Relaxed surfaces of Co2Pd2Zr3Sn3 (I-4m2)

Miller indices refer to the conventional cell with roughly a = 4.5 Å, c = 19.0 Å. A slab's termination, or an adsorbate's site, needn't be the most stable one. Unless it was free, the lattice is the bulk crystal's, which may come from another functional.

A (001) slab (4 Co, 4 Pd, 6 Sn and 6 Zr atoms, net moment 4.8 μB), relaxed in r2SCAN with the first 10 atoms held:
20
Lattice="4.4662 0 0 0 4.4662 0 0 0 32.5009" pbc="T T F"
Zr 2.233 0 12.295
Sn 0 2.233 12.303
Co 0 0 13.864
Co 2.233 2.233 13.864
Sn 2.233 0 15.425
Zr 0 2.233 15.432
Pd 2.233 2.233 17.068
Zr 2.233 0 18.648
Sn 0 2.233 18.648
Pd 0 0 20.228
Pd 0 0 7.62
Sn 2.233 0 9.023
Zr 0 2.233 9.134
Pd 2.233 2.233 10.671
Sn 2.233 0 21.855
Zr 0 2.233 21.859
Co 2.233 2.233 23.424
Co 0 0 23.474
Zr 2.233 0 24.937
Sn 0 2.233 25.05

A (101) slab (6 Co, 6 Pd, 9 Sn and 9 Zr atoms, net moment 6.5 μB), relaxed in r2SCAN with the first 10 atoms held:
30
Lattice="4.4662 0 0 -2.2331 9.8255 0 0 0 27.3171" pbc="T T F"
Sn 2.233 3.644 11.849
Pd 0 5.182 12.208
Zr 2.233 6.775 12.58
Co 0 8.303 12.937
Sn 2.233 9.823 13.291
Pd 2.233 1.598 13.665
Zr 0 3.136 14.024
Sn 0 6.275 14.757
Co 2.233 7.795 15.111
Zr 0 9.323 15.468
Sn 2.233 4.876 7.682
Pd 0 6.307 8.011
Zr 2.233 7.905 8.381
Co 0 9.404 8.694
Sn 0 1.026 8.833
Pd 2.233 2.613 9.251
Zr 0 4.112 9.616
Sn 0 7.325 10.456
Co 2.233 8.812 10.802
Zr 2.233 0.549 11.12
Sn 2.233 2.59 16.227
Pd 0 4.132 16.555
Zr 2.233 5.738 16.852
Co 0 7.24 17.287
Sn 2.233 8.843 17.623
Pd 2.233 0.616 18.127
Zr 0 2.133 18.382
Sn 0 5.199 19.207
Co 2.233 6.743 19.213
Zr 0 8.154 19.653

A (116) slab (10 Co, 10 Pd, 15 Sn and 15 Zr atoms, net moment 11.5 μB), relaxed in r2SCAN:
50
Lattice="6.3162 0 0 0 13.4654 0 0 0 24.0243" pbc="T T F"
Sn 1.726 6.78 7.253
Sn 1.593 2.071 7.357
Pd 0.071 4.47 7.509
Sn 1.564 11.333 7.525
Zr 4.842 2.067 7.606
Zr 4.789 6.753 7.593
Pd 6.313 8.986 7.6
Zr 4.668 11.281 7.656
Co 3.149 13.463 7.736
Co 6.227 13.438 7.818
Zr 1.564 4.51 9.627
Pd 3.164 2.263 9.748
Sn 4.721 4.482 9.661
Pd 3.175 6.743 9.707
Zr 1.566 9.013 9.75
Sn 4.714 9.042 9.797
Co 3.158 11.228 9.821
Co 6.305 11.234 9.776
Zr 1.524 0.013 9.856
Sn 4.683 13.44 9.909
Pd 6.304 4.521 11.865
Sn 1.591 2.289 12.012
Zr 4.734 2.289 12.012
Sn 1.569 6.809 11.995
Zr 4.743 6.806 11.97
Co 3.125 9.021 12.012
Co 6.298 9.021 12.012
Sn 1.569 11.233 12.029
Zr 4.743 11.237 12.054
Pd 6.304 0.056 12.159
Sn 4.683 4.603 14.115
Zr 1.524 4.564 14.168
Co 3.158 6.814 14.203
Co 6.305 6.808 14.248
Sn 4.714 9.001 14.227
Pd 3.164 2.314 14.276
Zr 1.566 9.03 14.274
Pd 3.175 11.3 14.317
Zr 1.564 0.068 14.397
Sn 4.721 0.096 14.363
Co 6.227 4.605 16.206
Co 3.149 4.58 16.288
Zr 4.842 2.51 16.418
Zr 4.668 6.762 16.369
Pd 6.313 9.057 16.424
Zr 4.789 11.289 16.431
Pd 0.071 0.108 16.515
Sn 1.564 6.709 16.499
Sn 1.593 2.506 16.667
Sn 1.726 11.263 16.771

A (100) slab (10 Co, 10 Pd, 15 Sn and 15 Zr atoms, net moment 9.6 μB), relaxed in r2SCAN:
50
Lattice="4.4662 0 0 0 19.1368 0 0 0 23.9324" pbc="T T F"
Sn 2.233 4.752 7.356
Sn 2.233 11.075 7.379
Sn 2.233 17.593 7.383
Zr 2.233 1.517 7.53
Pd 0 12.775 7.51
Pd 0 6.423 7.596
Co 0 9.619 7.577
Zr 2.233 14.351 7.55
Zr 2.233 8.038 7.651
Co 0 19.106 7.701
Co 2.233 0.002 9.697
Sn 0 1.584 9.743
Pd 2.233 3.178 9.699
Zr 0 4.79 9.685
Zr 0 11.161 9.716
Sn 0 14.346 9.7
Pd 2.233 15.907 9.728
Sn 0 8.037 9.773
Co 2.233 9.547 9.763
Zr 0 17.563 9.777
Co 0 0.009 11.966
Zr 2.233 1.572 11.966
Sn 2.233 4.767 11.966
Pd 0 6.354 11.966
Zr 2.233 7.977 11.966
Co 0 9.593 11.966
Sn 2.233 11.135 11.966
Pd 0 12.799 11.966
Zr 2.233 14.345 11.966
Sn 2.233 17.586 11.966
Co 2.233 0.002 14.235
Sn 0 1.584 14.189
Pd 2.233 3.178 14.234
Zr 0 4.79 14.247
Sn 0 8.037 14.159
Co 2.233 9.547 14.169
Zr 0 11.161 14.217
Sn 0 14.346 14.232
Pd 2.233 15.907 14.205
Zr 0 17.563 14.155
Co 0 19.106 16.232
Pd 0 6.423 16.336
Zr 2.233 8.038 16.282
Zr 2.233 1.517 16.402
Co 0 9.619 16.355
Pd 0 12.775 16.423
Zr 2.233 14.351 16.382
Sn 2.233 17.593 16.549
Sn 2.233 4.752 16.576
Sn 2.233 11.075 16.553
